Relaxed surfaces of Ta5AsB2 (I4/mcm)

Miller indices refer to the conventional cell with roughly a = 6.2 Å, c = 11.5 Å. A slab's termination, or an adsorbate's site, needn't be the most stable one. Unless it was free, the lattice is the bulk crystal's, which may come from another functional.

A (001) slab (4 As, 8 B and 20 Ta atoms), relaxed in r2SCAN with the first 16 atoms held:
32
Lattice="6.234 0 0 0 6.234 0 0 0 25.1851" pbc="T T F"
Ta 0 0 10.344
B 3.865 0.748 10.344
B 0.748 2.369 10.344
Ta 3.117 3.117 10.344
B 5.486 3.865 10.344
B 2.369 5.486 10.344
Ta 2.089 1.028 11.948
Ta 5.206 2.089 11.948
Ta 1.028 4.145 11.948
Ta 4.145 5.206 11.948
As 0 0 13.237
As 3.117 3.117 13.237
Ta 4.145 1.028 14.527
Ta 1.028 2.089 14.527
Ta 5.206 4.145 14.527
Ta 2.089 5.206 14.527
As 0 0 7.519
As 3.117 3.117 7.519
Ta 2.033 1.084 8.786
Ta 5.15 2.033 8.786
Ta 1.084 4.201 8.786
Ta 4.201 5.15 8.786
Ta 0 0 16.146
Ta 3.117 3.117 16.146
B 2.402 0.715 16.153
B 5.519 2.402 16.153
B 0.715 3.832 16.153
B 3.832 5.519 16.153
Ta 4.18 1.063 17.69
Ta 1.063 2.054 17.69
Ta 5.171 4.18 17.69
Ta 2.054 5.171 17.69

A (001) slab (8 As, 16 B and 40 Ta atoms), relaxed in r2SCAN:
64
Lattice="8.8162 0 0 0 8.8162 0 0 0 26.4747" pbc="T T F"
As 0 0 7.522
As 4.408 0 7.522
Ta 6.612 0.715 8.736
Ta 2.204 8.101 8.736
Ta 0.672 2.235 8.776
Ta 3.736 2.235 8.776
Ta 6.612 3.749 8.822
Ta 2.204 5.067 8.822
Ta 5.081 6.582 8.776
Ta 8.144 6.582 8.776
Ta 0 0 10.33
Ta 4.408 0 10.33
B 2.204 1.198 10.274
B 5.6 2.22 10.317
B 7.624 2.22 10.317
B 2.204 3.236 10.344
Ta 0 4.408 10.344
Ta 4.408 4.408 10.344
B 6.612 5.58 10.344
B 1.192 6.596 10.317
B 3.216 6.596 10.317
B 6.612 7.618 10.274
Ta 6.612 0.734 11.925
Ta 0.741 2.203 11.933
Ta 3.667 2.203 11.933
Ta 5.149 6.613 11.933
Ta 8.075 6.613 11.933
Ta 2.204 8.082 11.925
Ta 6.612 3.659 11.957
Ta 2.204 5.158 11.957
As 0 0 13.234
As 4.408 0 13.234
As 0 4.408 13.24
As 4.408 4.408 13.24
Ta 2.204 0.75 14.518
Ta 5.149 2.205 14.541
Ta 8.075 2.205 14.541
Ta 0.741 6.611 14.541
Ta 3.667 6.611 14.541
Ta 6.612 8.067 14.518
Ta 2.204 3.674 14.55
Ta 6.612 5.142 14.55
Ta 0 0 16.131
Ta 4.408 0 16.131
B 6.612 1.172 16.131
Ta 0 4.408 16.145
Ta 4.408 4.408 16.145
B 2.204 7.644 16.131
B 1.192 2.188 16.158
B 3.216 2.188 16.158
B 6.612 3.21 16.201
B 2.204 5.606 16.201
B 5.6 6.628 16.158
B 7.624 6.628 16.158
Ta 2.204 0.659 17.653
Ta 5.081 2.173 17.699
Ta 8.144 2.173 17.699
Ta 2.204 3.693 17.738
Ta 6.612 5.123 17.738
Ta 0.672 6.643 17.699
Ta 3.736 6.643 17.699
Ta 6.612 8.158 17.653
As 0 4.408 18.952
As 4.408 4.408 18.952

A (105) slab (10 As, 20 B and 50 Ta atoms), relaxed in r2SCAN with the first 33 atoms held:
80
Lattice="6.234 0 0 -3.117 16.6248 0 0 0 26.9572" pbc="T T F"
As 3.117 7.959 11.308
Ta 4.145 3.624 11.543
B 0.748 15.511 11.591
Ta 2.089 10.366 11.79
Ta 1.028 2.63 11.912
Ta 3.117 14.81 11.851
B -0.748 14.109 12.111
Ta -1.028 9.372 12.159
As 0 5.037 12.394
Ta 5.206 0.702 12.628
B 2.369 12.589 12.676
Ta 1.028 7.444 12.875
Ta 0 11.888 12.936
Ta -1.028 16.333 12.997
Ta 4.145 6.45 13.244
B 3.865 11.187 13.196
As 3.117 2.115 13.479
Ta 1.028 14.404 13.713
B 0.748 9.667 13.761
Ta 2.089 4.522 13.96
Ta 3.117 8.966 14.021
Ta -2.089 13.41 14.082
Ta 5.206 3.528 14.33
B -0.748 8.265 14.282
As 3.117 15.817 14.564
B 2.369 6.745 14.846
Ta 2.089 11.482 14.798
Ta 1.028 1.6 15.046
Ta 0 6.044 15.106
Ta -1.028 10.488 15.167
Ta 4.145 0.606 15.415
B 3.865 5.343 15.367
As 0 12.895 15.649
Ta 5.036 5.287 7.636
Ta 2.119 4.47 7.936
Ta 3.093 6.911 8.535
B -0.709 7.455 8.463
Ta 4.158 2.493 8.625
B 0.649 6.272 8.794
Ta 1.066 1.576 8.961
As 3.134 13.844 9.21
Ta 4.361 9.214 9.424
B 3.822 4.713 9.487
Ta -0.009 4.003 9.677
Ta 2.042 16.203 9.66
Ta 0.929 8.382 9.82
B 2.382 3.342 9.958
Ta -1.071 15.31 10.033
As 0.07 10.923 10.097
B 5.518 1.779 10.516
Ta -1.083 6.472 10.52
Ta 3.115 1.114 10.763
Ta 2.068 5.568 10.828
Ta 1.063 13.289 10.754
B 0.715 0.43 10.999
Ta -2.029 12.32 11.062
Ta 1.093 8.537 15.892
B 0.717 3.797 15.977
Ta -1.048 15.28 16.125
Ta 3.113 3.108 16.184
Ta 4.18 7.577 16.182
B 5.511 2.451 16.449
Ta 2.034 14.372 16.431
Ta 2.024 5.568 16.944
As 3.189 9.925 16.863
B 2.381 0.875 17.005
Ta -2.188 12.454 17.125
Ta -0.008 0.202 17.277
Ta 5.141 4.672 17.298
Ta 1.232 11.612 17.521
B 0.708 16.114 17.473
As 0.004 7.03 17.758
Ta 1.067 2.617 18.017
B -2.469 14.559 18.148
Ta 4.168 1.705 18.354
Ta -0.024 13.921 18.42
B 2.4 13.375 18.479
As 3.098 4.078 18.828
Ta -1.016 16.331 19.008
Ta 1.925 15.525 19.321
